Relaxed structures: P6322 BaAl2O4(0001) on F-43m InSb(111)A

3 cells of BaAl2O4(0001) on 4 of InSb(111)A, with [10-10] along [10-1]; the film is strained by +2.8% and +2.8% in the plane and −1.2% along its normal. The learned potential PET-MAD placed the film on the substrate, for up to three pairs of terminations. DFT then relaxed up to 6 Å on each side of the interface, with the rest of the substrate held and the rest of the film rigid, and the same atoms of each slab alone.

The interface (30 Al, 15 Ba, 24 In, 60 O and 24 Sb atoms), relaxed in r2SCAN+rVV10:
153
Lattice="9.2313 0 0 -4.6157 7.9946 0 0 0 57.6" pbc="T T F"
In 9.188 0.015 6.796
Sb -2.288 3.994 9.329
Sb 2.289 3.996 9.334
Sb 0.003 7.962 9.331
Sb 4.62 7.984 9.734
In 2.422 1.385 10.392
In 6.815 1.385 10.391
In 4.617 5.19 10.389
In -0.002 5.319 10.377
Sb 2.308 1.332 13.244
Sb 6.923 1.332 13.244
Sb 0 5.33 13.244
Sb 4.616 5.33 13.244
In 0 2.665 14.187
In 4.616 2.665 14.187
In -2.308 6.662 14.187
In 2.308 6.662 14.187
Sb 0 2.665 17.013
Sb 4.616 2.665 17.013
Sb -2.308 6.662 17.013
Sb 2.308 6.662 17.013
In 0 0 17.955
In 4.616 0 17.955
In -2.308 3.997 17.955
In 2.308 3.997 17.955
Sb 0 0 20.782
Sb 4.616 0 20.782
Sb -2.308 3.997 20.782
Sb 2.308 3.997 20.782
In 2.308 1.332 21.724
In 6.923 1.332 21.724
In 0 5.33 21.724
In 4.616 5.33 21.724
Sb 6.902 1.167 24.534
Sb 2.191 1.443 24.537
Sb 4.754 5.396 24.534
Sb -0.024 5.325 24.585
In 4.629 2.675 25.213
In -0.187 2.675 25.574
In 2.366 6.479 25.576
In -2.215 6.825 25.587
Sb 4.631 2.676 28.041
Sb -0.54 2.439 28.387
Sb 2.738 6.285 28.392
Sb -2.265 7.24 28.403
In 1.993 3.53 28.819
In -2.53 4.495 28.83
In 0.521 7.948 28.819
O 5.457 0.055 30.976
O 1.922 3.236 30.978
O 6.445 4.694 30.982
Ba 4.586 7.987 31.028
Ba -0.005 5.329 31.101
Ba 4.607 2.664 31.424
Al 1.579 2.769 32.628
Al 6.213 5.225 32.632
Al 1.403 7.983 32.631
O 1.741 1.018 32.903
O 7.452 1.006 32.91
O 4.613 5.955 32.904
O -0.03 3.363 33.086
O -1.701 6.323 33.091
O 1.699 6.293 33.087
O 4.646 0.714 33.476
O 2.893 3.595 33.477
O 6.268 3.675 33.48
Al 3.024 0.02 33.608
Al 7.681 2.617 33.61
Al 3.105 5.347 33.609
O -1.418 2.476 35.34
Ba -0.011 5.326 35.278
O 3.162 5.533 35.339
O -1.78 7.974 35.339
Ba 4.603 2.662 35.415
Ba 4.604 7.993 35.432
Al 7.683 2.663 37.068
Al 3.067 5.328 37.068
Al -1.549 7.993 37.068
O 2.936 1.698 37.526
O 6.278 1.699 37.53
O -0.01 1.927 37.524
O -1.68 4.363 37.526
O 1.662 4.364 37.53
O 4.606 4.592 37.524
O -2.953 7.029 37.53
O 2.936 7.028 37.526
O -0.01 7.257 37.524
Al 1.529 2.662 37.985
Al 6.144 5.327 37.985
Al 1.529 7.992 37.985
O 1.527 2.661 39.717
Ba 4.607 2.663 39.715
Ba -0.009 5.328 39.715
O 6.143 5.326 39.717
O 1.527 7.99 39.717
Ba 4.607 7.993 39.715
Al 1.529 2.664 41.448
Al 6.145 5.329 41.448
Al 1.529 7.994 41.448
O 4.608 0.735 41.911
O 1.661 0.965 41.909
O 7.551 0.963 41.905
O -0.008 3.4 41.911
O 2.936 3.628 41.905
O 6.277 3.63 41.909
O 4.608 6.064 41.911
O -1.68 6.293 41.905
O 1.661 6.295 41.909
Al 7.683 2.664 42.366
Al 3.068 5.328 42.366
Al -1.548 7.993 42.366
Ba 9.222 0 44.097
Ba 4.607 2.664 44.097
O 7.678 2.66 44.097
Ba -0.009 5.329 44.097
O 3.063 5.325 44.097
O -1.553 7.99 44.097
Al 7.683 2.663 45.829
Al 3.067 5.328 45.829
Al -1.549 7.993 45.829
O 2.936 1.698 46.287
O 6.278 1.699 46.292
O -0.01 1.927 46.286
O -1.68 4.363 46.287
O 1.662 4.364 46.292
O 4.606 4.592 46.286
O -2.953 7.029 46.292
O 2.936 7.028 46.287
O -0.01 7.257 46.286
Al 1.529 2.662 46.746
Al 6.144 5.327 46.746
Al 1.529 7.992 46.746
O 1.529 2.659 48.477
Ba 4.609 2.661 48.509
Ba -0.007 5.326 48.509
O 6.144 5.324 48.477
O 1.528 7.989 48.477
Ba 4.609 7.991 48.509
Al 1.53 2.66 50.218
Al 6.146 5.325 50.218
Al 1.53 7.99 50.218
O 4.598 0.686 50.631
O 1.704 0.974 50.63
O 7.517 0.992 50.629
O -0.018 3.351 50.631
O 6.32 3.639 50.63
O 2.901 3.657 50.629
O 4.598 6.016 50.631
O -1.715 6.322 50.629
O 1.704 6.304 50.63
Al 7.683 2.661 50.827
Al 3.068 5.326 50.827
Al -1.548 7.99 50.827

The strained slab of P6322 BaAl2O4(0001) alone (30 Al, 15 Ba and 60 O atoms), relaxed in r2SCAN+rVV10:
105
Lattice="9.2313 0 0 -4.6157 7.9946 0 0 0 33.6" pbc="T T F"
O 1.774 3.151 6.846
O 5.595 5.292 6.849
O 1.831 7.543 6.845
Ba 4.438 2.944 7.076
Ba 0.333 5.333 7.075
Ba 4.448 7.697 7.08
Al 1.564 2.705 8.522
Al 6.095 5.328 8.523
Al 1.556 7.942 8.523
O 4.614 0.701 8.921
O 1.69 0.977 8.912
O -1.703 6.301 8.911
O 7.536 0.958 9.057
O 0.008 3.377 9.06
O 6.292 3.642 9.052
O 2.964 3.601 9.225
O 4.622 6.089 9.236
O 1.638 6.281 9.222
Al -1.545 7.989 9.448
Al 7.688 2.659 9.521
Al 3.072 5.324 9.619
O -1.551 7.987 11.221
Ba 9.219 0.002 11.287
Ba 4.62 2.663 11.286
O 7.681 2.66 11.264
Ba -0.006 5.314 11.285
O 3.06 5.321 11.316
Al 7.685 2.66 13.005
Al 3.069 5.325 13.005
Al -1.547 7.99 13.005
O 2.938 1.695 13.463
O 6.28 1.696 13.468
O -0.008 1.924 13.462
O -1.678 4.36 13.463
O 1.665 4.361 13.468
O 4.608 4.589 13.462
O -2.951 7.026 13.468
O 2.938 7.025 13.463
O -0.008 7.254 13.462
Al 1.531 2.659 13.922
Al 6.147 5.324 13.922
Al 1.531 7.989 13.922
O 1.529 2.658 15.654
Ba 4.609 2.66 15.653
Ba -0.006 5.325 15.653
O 6.145 5.323 15.654
O 1.529 7.987 15.654
Ba 4.609 7.99 15.653
Al 1.532 2.661 17.385
Al 6.147 5.326 17.385
Al 1.532 7.991 17.385
O 4.61 0.732 17.848
O 1.664 0.962 17.846
O 7.554 0.96 17.842
O -0.006 3.396 17.848
O 2.938 3.625 17.842
O 6.279 3.627 17.846
O 4.61 6.061 17.848
O -1.678 6.29 17.842
O 1.664 6.292 17.846
Al 7.686 2.661 18.303
Al 3.07 5.325 18.303
Al -1.546 7.99 18.303
Ba 4.609 2.662 20.034
O 7.681 2.657 20.034
Ba -0.007 5.326 20.034
O 3.065 5.322 20.034
O -1.551 7.987 20.034
Ba 4.609 7.991 20.034
Al 7.685 2.66 21.766
Al 3.069 5.325 21.766
Al -1.547 7.99 21.766
O 2.938 1.695 22.224
O 6.28 1.696 22.229
O -0.008 1.924 22.223
O -1.678 4.36 22.224
O 1.665 4.361 22.229
O 4.608 4.589 22.223
O -2.951 7.026 22.229
O 2.938 7.025 22.224
O -0.008 7.254 22.223
Al 1.531 2.659 22.683
Al 6.147 5.324 22.683
Al 1.531 7.989 22.683
O 1.531 2.656 24.414
Ba 4.611 2.658 24.446
Ba -0.005 5.323 24.446
O 6.146 5.321 24.414
O 1.531 7.986 24.414
Ba 4.611 7.988 24.446
Al 1.532 2.657 26.155
Al 6.148 5.322 26.155
Al 1.532 7.987 26.155
O 4.6 0.683 26.568
O 1.706 0.971 26.568
O 7.519 0.989 26.566
O -0.016 3.348 26.568
O 6.322 3.636 26.568
O 2.903 3.654 26.566
O 4.6 6.013 26.568
O -1.712 6.319 26.566
O 1.706 6.301 26.568
Al 7.686 2.658 26.764
Al 3.07 5.323 26.764
Al -1.546 7.987 26.764

The interface (30 Al, 15 Ba, 24 In, 60 O and 24 Sb atoms), relaxed in r2SCAN+rVV10:
153
Lattice="9.2313 0 0 -4.6157 7.9946 0 0 0 57.6" pbc="T T F"
In 9.188 0.015 6.626
Sb -2.288 3.994 9.159
Sb 2.289 3.996 9.164
Sb 0.003 7.962 9.16
Sb 4.62 7.984 9.564
In 2.422 1.385 10.221
In 6.815 1.385 10.22
In 4.617 5.19 10.219
In -0.002 5.319 10.207
Sb 2.308 1.332 13.074
Sb 6.923 1.332 13.074
Sb 0 5.33 13.074
Sb 4.616 5.33 13.074
In 0 2.665 14.016
In 4.616 2.665 14.016
In -2.308 6.662 14.016
In 2.308 6.662 14.016
Sb 0 2.665 16.843
Sb 4.616 2.665 16.843
Sb -2.308 6.662 16.843
Sb 2.308 6.662 16.843
In 0 0 17.785
In 4.616 0 17.785
In -2.308 3.997 17.785
In 2.308 3.997 17.785
Sb 0 0 20.611
Sb 4.616 0 20.611
Sb -2.308 3.997 20.611
Sb 2.308 3.997 20.611
In 2.308 1.332 21.553
In 6.923 1.332 21.553
In 0 5.33 21.553
In 4.616 5.33 21.553
Sb 2.233 1.316 24.398
Sb 6.775 1.32 24.364
Sb 0.007 5.234 24.396
Sb 4.664 5.439 24.355
In 4.494 2.787 25.23
In 2.285 6.643 25.292
In -0.139 2.557 25.376
In -2.204 6.654 25.425
Sb 2.755 6.865 28.04
Sb 4.395 2.818 28.117
Sb -0.264 2.442 28.243
Sb -2.519 7.055 28.252
In 4.846 0.004 28.438
In 1.781 4.317 28.507
In -2.423 4.256 28.712
Al 3.848 3.824 30.731
O 0.274 7.754 30.713
Al 8.348 1.244 30.849
O 2.185 4.38 30.754
Al -1.017 6.594 30.803
O 5.163 4.933 30.899
O 6.791 1.95 31.113
O -0.637 4.96 31.186
O 3.874 7.585 31.293
O 0.385 2.189 31.506
O -2.402 7.242 31.549
Al 5.294 1.22 31.627
Al 0.7 3.889 31.614
Al 5.227 6.543 31.628
O 4.014 2.414 31.678
Ba 6.754 3.884 33.25
O 5.415 0.818 33.309
O 0.968 4.04 33.32
O 5.131 6.203 33.337
Ba 2.216 1.244 33.354
Ba 2.299 6.488 33.455
Al 5.327 1.094 35.037
Al 0.723 3.804 35.04
Al 5.319 6.434 35.055
O 0.578 0.15 35.516
O 3.92 0.151 35.52
O 6.864 0.379 35.514
O -0.695 2.816 35.52
O 5.194 2.815 35.516
O 2.248 3.044 35.514
O 0.578 5.48 35.516
O 3.921 5.481 35.52
O -2.368 5.709 35.514
Al 8.403 1.114 35.974
Al 3.787 3.779 35.974
Al -0.829 6.444 35.974
Ba 2.249 1.115 37.705
O 8.401 1.113 37.707
O 3.785 3.778 37.707
Ba 6.865 3.78 37.705
O -0.831 6.442 37.707
Ba 2.249 6.445 37.705
Al 8.403 1.116 39.438
Al 3.787 3.781 39.438
Al -0.828 6.446 39.438
O 6.866 1.851 39.901
O 0.578 2.08 39.895
O 3.919 2.082 39.899
O 2.25 4.516 39.901
O -0.696 4.747 39.899
O 5.194 4.745 39.895
O -2.366 7.181 39.901
O 0.578 7.41 39.895
O 3.919 7.412 39.899
Al 5.326 1.115 40.355
Al 0.71 3.78 40.355
Al 5.326 6.445 40.355
Ba 2.249 1.117 42.087
O 5.321 1.112 42.087
O 0.705 3.777 42.087
Ba 6.865 3.781 42.087
Ba 2.249 6.446 42.087
O 5.321 6.442 42.087
Al 5.325 1.115 43.819
Al 0.709 3.78 43.819
Al 5.325 6.445 43.819
O 0.578 0.15 44.277
O 3.92 0.151 44.282
O 6.864 0.379 44.275
O -0.695 2.816 44.282
O 5.194 2.815 44.277
O 2.248 3.044 44.275
O 0.578 5.48 44.277
O 3.921 5.481 44.282
O -2.368 5.709 44.275
Al 8.403 1.114 44.736
Al 3.787 3.779 44.736
Al -0.829 6.444 44.736
Ba 2.253 1.116 46.459
O 8.399 1.111 46.469
O 3.783 3.776 46.469
Ba 6.869 3.78 46.459
O -0.832 6.441 46.469
Ba 2.253 6.445 46.459
Al 8.409 1.113 48.204
Al 3.793 3.778 48.204
Al -0.823 6.443 48.204
O 6.867 1.849 48.677
O 0.592 2.079 48.657
O 3.925 2.071 48.662
O 2.252 4.514 48.677
O -0.691 4.736 48.662
O 5.207 4.744 48.657
O -2.364 7.179 48.677
O 0.592 7.409 48.657
O 3.925 7.401 48.662
Al 5.329 1.111 49.238
Al 0.713 3.776 49.238
Al 5.329 6.441 49.238
Ba 2.262 1.111 50.655
Ba 6.878 3.776 50.655
Ba 2.262 6.441 50.655
O 5.307 1.102 50.962
O 0.692 3.767 50.962
O 5.307 6.432 50.962

The strained slab of P6322 BaAl2O4(0001) alone (30 Al, 15 Ba and 60 O atoms), relaxed in r2SCAN+rVV10:
105
Lattice="9.2313 0 0 -4.6157 7.9946 0 0 0 33.6" pbc="T T F"
Al 8.435 1.115 6.83
Al 3.82 3.781 6.835
Al -0.795 6.445 6.83
O 6.909 1.804 7.043
O 0.569 2.091 7.01
O 3.982 2.108 6.979
O 2.294 4.47 7.046
O -0.633 4.772 6.973
O 5.186 4.756 7.012
O -2.322 7.133 7.046
O 0.57 7.421 7.005
O 3.983 7.438 6.97
Al 5.348 1.116 7.418
Al 0.732 3.782 7.419
Al 5.347 6.447 7.419
Ba 2.271 1.119 9.142
Ba 6.891 3.785 9.139
Ba 2.272 6.453 9.142
O 5.308 1.12 9.158
O 0.686 3.792 9.158
O 5.302 6.461 9.158
Al 5.327 1.126 10.889
Al 0.712 3.791 10.889
Al 5.327 6.456 10.889
O 0.58 0.161 11.348
O 6.866 0.39 11.346
O 5.196 2.826 11.348
O 2.25 3.055 11.346
O 0.58 5.491 11.348
O -2.365 5.72 11.346
O 3.923 0.163 11.352
O -0.693 2.827 11.352
O 3.923 5.492 11.352
Al 8.405 1.126 11.806
Al 3.789 3.79 11.806
Al -0.826 6.455 11.806
Ba 2.252 1.127 13.537
O 8.403 1.124 13.538
O 3.787 3.789 13.538
Ba 6.867 3.791 13.537
O -0.828 6.454 13.538
Ba 2.252 6.456 13.537
Al 8.405 1.127 15.27
Al 3.79 3.792 15.27
Al -0.826 6.457 15.27
O 6.868 1.863 15.732
O 0.581 2.091 15.726
O 3.922 2.093 15.731
O 2.252 4.527 15.732
O -0.694 4.758 15.731
O 5.196 4.756 15.726
O -2.363 7.192 15.732
O 0.58 7.421 15.726
O 3.922 7.423 15.731
Al 5.328 1.127 16.187
Al 0.712 3.792 16.187
Al 5.328 6.456 16.187
Ba 2.251 1.128 17.919
O 5.323 1.124 17.919
O 0.708 3.788 17.919
Ba 6.867 3.793 17.919
Ba 2.251 6.457 17.919
O 5.323 6.453 17.919
Al 5.327 1.126 19.651
Al 0.712 3.791 19.651
Al 5.327 6.456 19.651
O 0.58 0.161 20.109
O 3.923 0.163 20.113
O 6.866 0.39 20.107
O -0.693 2.827 20.113
O 5.196 2.826 20.109
O 2.25 3.055 20.107
O 0.58 5.491 20.109
O 3.923 5.492 20.113
O -2.365 5.72 20.107
Al 8.405 1.126 20.567
Al 3.789 3.79 20.567
Al -0.826 6.455 20.567
Ba 2.255 1.127 22.291
O 8.401 1.122 22.301
O 3.786 3.787 22.301
Ba 6.871 3.792 22.291
O -0.83 6.452 22.301
Ba 2.255 6.457 22.291
Al 8.411 1.125 24.036
Al 3.795 3.789 24.036
Al -0.821 6.454 24.036
O 6.869 1.86 24.509
O 0.594 2.09 24.488
O 3.927 2.083 24.494
O 2.254 4.525 24.509
O -0.688 4.747 24.494
O 5.21 4.755 24.488
O -2.362 7.19 24.509
O 0.594 7.42 24.488
O 3.927 7.412 24.494
Al 5.331 1.122 25.07
Al 0.716 3.787 25.07
Al 5.331 6.452 25.07
Ba 2.265 1.123 26.487
Ba 6.88 3.787 26.487
Ba 2.265 6.452 26.487
O 5.31 1.113 26.794
O 0.694 3.778 26.794
O 5.31 6.443 26.794

The interface (30 Al, 15 Ba, 24 In, 60 O and 24 Sb atoms), relaxed in r2SCAN+rVV10:
153
Lattice="9.2313 0 0 -4.6157 7.9946 0 0 0 57.6" pbc="T T F"
Sb 4.703 0.044 6.863
Sb 9.156 0.042 6.867
Sb 6.927 3.902 6.864
In -0.515 5.628 8.15
In 2.316 0.722 8.155
In 6.93 1.331 8.16
In 5.147 5.63 8.156
Sb 2.31 1.347 10.911
Sb 0.013 5.321 10.911
Sb 4.603 5.32 10.912
Sb 6.924 1.331 10.975
In 0 2.665 11.869
In 4.616 2.665 11.869
In -2.308 6.662 11.869
In 2.308 6.662 11.869
Sb 0 2.665 14.695
Sb 4.616 2.665 14.695
Sb -2.308 6.662 14.695
Sb 2.308 6.662 14.695
In 0 0 15.637
In 4.616 0 15.637
In -2.308 3.997 15.637
In 2.308 3.997 15.637
Sb 0 0 18.464
Sb 4.616 0 18.464
Sb -2.308 3.997 18.464
Sb 2.308 3.997 18.464
In 2.308 1.332 19.406
In 6.923 1.332 19.406
In 0 5.33 19.406
In 4.616 5.33 19.406
Sb 2.308 1.332 22.233
Sb 6.923 1.332 22.233
Sb 0 5.33 22.233
Sb 4.616 5.33 22.233
In -0.007 2.667 23.119
In 4.617 2.671 23.214
In -2.303 6.647 23.235
In 2.319 6.662 23.218
Sb -0.203 2.929 25.923
Sb 4.963 2.979 26.026
Sb -2.176 6.513 26.14
Sb 2.39 6.68 26.102
In 0.182 0.201 26.221
In 4.63 0.251 26.213
In 2.381 3.852 26.752
In -1.979 4.078 28.169
Sb 1.047 3.374 29.163
O 6.348 0.604 30.788
O 1.981 4.196 30.798
O -3.534 6.213 30.833
Ba -0.216 0.506 30.91
Ba 4.752 3.808 30.974
Ba 0.263 6.469 30.973
Al 6.259 0.939 32.499
Al 1.704 3.698 32.497
Al -3.032 6.3 32.501
O 1.821 1.977 32.825
O -1.589 7.29 32.839
O 4.732 1.695 32.975
O 7.651 1.932 32.97
O 0.136 4.365 32.953
O 6.431 4.617 33.026
O 3.116 4.579 33.112
O 1.782 7.256 33.127
O 4.754 7.059 33.239
Al 3.167 0.978 33.4
Al -1.401 3.624 33.447
Al 3.196 6.288 33.553
Ba 0.113 0.989 35.219
O 3.118 0.952 35.164
O -1.38 3.609 35.193
Ba 4.726 3.626 35.21
O 3.104 6.225 35.25
Ba 0.128 6.271 35.229
Al 3.174 0.95 36.939
Al -1.442 3.615 36.939
Al 3.174 6.279 36.939
O 4.713 0.214 37.395
O 3.043 2.65 37.396
O 6.385 2.651 37.401
O 0.097 2.879 37.395
O -1.573 5.314 37.396
O 1.769 5.316 37.401
O 4.713 5.543 37.395
O -2.846 7.981 37.401
O 3.043 7.979 37.396
Al 6.252 0.949 37.855
Al 1.636 3.614 37.855
Al -2.98 6.279 37.855
O 6.25 0.948 39.587
Ba 0.098 0.95 39.586
O 1.634 3.612 39.587
Ba 4.714 3.615 39.586
O -2.982 6.277 39.587
Ba 0.098 6.28 39.586
Al 6.252 0.951 41.319
Al 1.636 3.615 41.319
Al -2.979 6.28 41.319
O 4.715 1.686 41.781
O 1.768 1.917 41.779
O 7.659 1.915 41.775
O 0.099 4.351 41.781
O 3.043 4.58 41.775
O 6.384 4.582 41.779
O 4.715 7.016 41.781
O -1.573 7.245 41.775
O 1.768 7.246 41.779
Al 3.175 0.95 42.236
Al -1.441 3.615 42.236
Al 3.175 6.28 42.236
O 3.17 0.947 43.968
Ba 0.098 0.951 43.967
O -1.446 3.612 43.968
Ba 4.714 3.616 43.967
Ba 0.098 6.281 43.967
O 3.17 6.277 43.968
Al 3.174 0.95 45.7
Al -1.442 3.615 45.7
Al 3.174 6.279 45.7
O 4.713 0.214 46.156
O 3.043 2.65 46.158
O 6.385 2.651 46.162
O 0.097 2.879 46.156
O -1.573 5.314 46.158
O 1.769 5.316 46.162
O 4.713 5.543 46.156
O -2.846 7.981 46.162
O 3.043 7.979 46.158
Al 6.252 0.949 46.616
Al 1.636 3.614 46.616
Al -2.98 6.279 46.616
O 6.251 0.946 48.347
O 1.635 3.611 48.347
O -2.98 6.276 48.347
Ba 0.1 0.948 48.379
Ba 4.715 3.613 48.379
Ba 0.1 6.278 48.379
Al 6.253 0.947 50.088
Al 1.637 3.612 50.088
Al -2.979 6.277 50.088
O 4.705 1.637 50.501
O 1.811 1.926 50.501
O 7.624 1.944 50.499
O 0.089 4.302 50.501
O 3.008 4.608 50.499
O 6.427 4.591 50.501
O 4.705 6.967 50.501
O -1.607 7.273 50.499
O 1.811 7.256 50.501
Al 3.175 0.948 50.697
Al -1.441 3.612 50.697
Al 3.175 6.277 50.697
